Relaxed crystal structures

Mg7CrS8 (I4/mmm), relaxed in r2SCAN:
{"group": "I4/mmm", "cell": {"a": 7.292, "c": 10.504}, "sites": [["Cr", "2a", 0, 0, 0], ["Mg", "2b", 0, 0, 0.5], ["Mg", "4c", 0, 0.5, 0], ["Mg", "8f", 0.25, 0.25, 0.25], ["S", "4e", 0, 0, 0.2614], ["S", "8h", 0.2423, 0.2423, 0], ["S", "4d", 0, 0.5, 0.25]]}

Mg4CrS5 (C2/m), relaxed in r2SCAN:
{"group": "C2/m", "cell": {"a": 12.206, "b": 3.683, "c": 8.981, "beta": 120.57}, "sites": [["Cr", "2a", 0, 0, 0], ["Mg", "4i", 0.2005, 0, 0.8039], ["Mg", "4i", 0.4026, 0, 0.6029], ["S", "4i", 0.194, 0, 0.2933], ["S", "4i", 0.6011, 0, 0.8987], ["S", "2c", 0, 0, 0.5]]}

Mg6Cr2S9 (P-31m), relaxed in r2SCAN:
{"group": "P-31m", "cell": {"a": 6.294, "c": 8.771}, "sites": [["Cr", "2c", "1/3", "2/3", 0], ["Mg", "6k", 0.6693, 0, 0.3283], ["S", "6k", 0.3577, 0, 0.1559], ["S", "1b", 0, 0, 0.5], ["S", "2d", "1/3", "2/3", 0.5]]}

Al2S3 (Pna21), relaxed in r2SCAN:
{"group": "Pna2_1", "cell": {"a": 6.138, "b": 10.472, "c": 11.359}, "sites": [["Al", "4a", 0.6783, 0.8349, 0.0117], ["Al", "4a", 0.1706, 0.3499, 0.797], ["Al", "4a", 0.8372, 0.6577, 0.6984], ["Al", "4a", 0.6641, 0.4845, 1], ["S", "4a", 0.3426, 0.8399, 0.8982], ["S", "4a", 0.0253, 0.4841, 0.6371], ["S", "4a", 0.494, 0.6632, 0.6376], ["S", "4a", 0.5236, 0.6684, 0.126], ["S", "4a", 0.83, 0.329, 0.8779], ["S", "4a", 0.342, 0.5095, 0.8976]]}

Mg13Cr3S16 (Im-3), relaxed in r2SCAN:
{"group": "Im-3", "cell": {"a": 10.348}, "sites": [["Mg", "2a", 0, 0, 0], ["Cr", "6b", 0, 0.5, 0.5], ["Mg", "24g", 0, 0.2512, 0.2508], ["S", "8c", 0.25, 0.25, 0.25], ["S", "12d", 0.2534, 0, 0], ["S", "12e", 0.2421, 0, 0.5]]}

Mg4CrS5 (Cc), relaxed in r2SCAN:
{"group": "Cc", "cell": {"a": 6.318, "b": 18.351, "c": 7.343, "beta": 125.51}, "sites": [["Cr", "4a", 0, 0.0994, 0.25], ["Mg", "4a", 0.0014, 0.2993, 0.2461], ["Mg", "4a", -0.0003, 0.5, 0.2494], ["Mg", "4a", -0.0022, 0.6996, 0.2457], ["Mg", "4a", -0.0005, 0.9002, 0.2497], ["S", "4a", -0.0003, 0.0032, 0.0097], ["S", "4a", -0.0013, 0.2013, 0.9895], ["S", "4a", 0.9895, 0.401, 0.9942], ["S", "4a", 0.0099, 0.6004, 0.004], ["S", "4a", 0.0006, 0.8026, 0.9934]]}

Mg16Cr3S19 (R3), relaxed in r2SCAN:
{"group": "R3", "cell": {"a": 15.961, "c": 8.97}, "sites": [["Cr", "9b", 0.4927, 0.9301, 0.6667], ["Mg", "3a", 0, 0, 0.0005], ["Mg", "9b", 0.2459, 0.9654, 0.3313], ["Mg", "9b", 0.9827, 0.8593, 0.3324], ["Mg", "9b", 0.2284, 0.8255, 0.6669], ["Mg", "9b", 0.9654, 0.719, 0.6663], ["Mg", "9b", 0.4569, 0.6491, 0.3338], ["S", "9b", 0.6165, 0.9122, 0.836], ["S", "9b", 0.3669, 0.9467, 0.4973], ["S", "9b", 0.5096, 0.0676, 0.8293], ["S", "9b", 0.4743, 0.7922, 0.5031], ["S", "9b", 0.3523, 0.8079, 0.8319], ["S", "9b", 0.1055, 0.8428, 0.4994], ["S", "3a", 0, 0, 0.5023]]}

Mg10Cr3S13 (R3), relaxed in r2SCAN:
{"group": "R3", "cell": {"a": 13.175, "c": 8.951}, "sites": [["Cr", "9b", 0.5116, 0.7955, 0.3333], ["Mg", "3a", 0, 0, -0.0021], ["Mg", "9b", 0.3588, 0.2575, 0.3336], ["Mg", "9b", 0.7185, 0.5127, 0.6678], ["Mg", "9b", 0.4362, 0.0258, 0.3328], ["S", "9b", 0.6884, 0.9202, 0.496], ["S", "9b", 0.389, 0.8477, 0.4984], ["S", "9b", 0.6386, 0.745, 0.1709], ["S", "9b", 0.1791, 0.1267, 0.1668], ["S", "3a", 0, 0, 0.5045]]}

Mg16Cr3S19 (I4/mmm), relaxed in r2SCAN:
{"group": "I4/mmm", "cell": {"a": 3.659, "c": 98.253}, "sites": [["Cr", "2a", 0, 0, 0], ["Cr", "4e", 0, 0, 0.475], ["Mg", "4e", 0, 0, 0.0514], ["Mg", "4e", 0, 0, 0.1043], ["Mg", "4e", 0, 0, 0.1573], ["Mg", "4e", 0, 0, 0.2103], ["Mg", "4e", 0, 0, 0.2632], ["Mg", "4e", 0, 0, 0.3162], ["Mg", "4e", 0, 0, 0.3692], ["Mg", "4e", 0, 0, 0.4222], ["S", "4e", 0, 0, 0.0251], ["S", "4e", 0, 0, 0.0778], ["S", "4e", 0, 0, 0.1308], ["S", "4e", 0, 0, 0.1838], ["S", "4e", 0, 0, 0.2368], ["S", "4e", 0, 0, 0.2897], ["S", "4e", 0, 0, 0.3427], ["S", "4e", 0, 0, 0.3957], ["S", "4e", 0, 0, 0.4488], ["S", "2b", 0, 0, 0.5]]}

Mg16Cr3S19 (R-3m), relaxed in r2SCAN:
{"group": "R-3m", "cell": {"a": 3.656, "c": 170.296}, "sites": [["Cr", "3a", 0, 0, 0], ["Cr", "6c", 0, 0, 0.017], ["Mg", "6c", 0, 0, 0.3677], ["Mg", "6c", 0, 0, 0.7186], ["Mg", "6c", 0, 0, 0.0696], ["Mg", "6c", 0, 0, 0.4206], ["Mg", "6c", 0, 0, 0.7716], ["Mg", "6c", 0, 0, 0.1226], ["Mg", "6c", 0, 0, 0.4735], ["Mg", "6c", 0, 0, 0.8245], ["S", "6c", 0, 0, 0.3418], ["S", "6c", 0, 0, 0.6921], ["S", "6c", 0, 0, 0.0432], ["S", "6c", 0, 0, 0.3941], ["S", "6c", 0, 0, 0.7451], ["S", "6c", 0, 0, 0.0961], ["S", "6c", 0, 0, 0.4471], ["S", "6c", 0, 0, 0.798], ["S", "6c", 0, 0, 0.149], ["S", "3b", 0, 0, 0.5]]}
